Relaxed crystal structures

BiMn7O12 (Im-3), relaxed in r2SCAN:
{"group": "Im-3", "cell": {"a": 7.443}, "sites": [["Bi", "2a", 0, 0, 0], ["Mn", "6b", 0, 0.5, 0.5], ["Mn", "8c", 0.25, 0.25, 0.25], ["O", "24g", 0, 0.1756, 0.3091]]}

Mn7PoO12 (Im-3), relaxed in r2SCAN:
{"group": "Im-3", "cell": {"a": 7.462}, "sites": [["Po", "2a", 0, 0, 0], ["Mn", "6b", 0, 0.5, 0.5], ["Mn", "8c", 0.25, 0.25, 0.25], ["O", "24g", 0, 0.1732, 0.3031]]}

Mn7ZrO12 (Immm), relaxed in r2SCAN:
{"group": "Immm", "cell": {"a": 7.2, "b": 7.391, "c": 7.559}, "sites": [["Mn", "2a", 0, 0, 0], ["Mn", "2b", 0, 0.5, 0.5], ["Mn", "2c", 0.5, 0.5, 0], ["Mn", "8k", 0.25, 0.25, 0.25], ["Zr", "2d", 0.5, 0, 0.5], ["O", "8l", 0, 0.2244, 0.1661], ["O", "8m", 0.3124, 0, 0.209], ["O", "8n", 0.3041, 0.3261, 0]]}
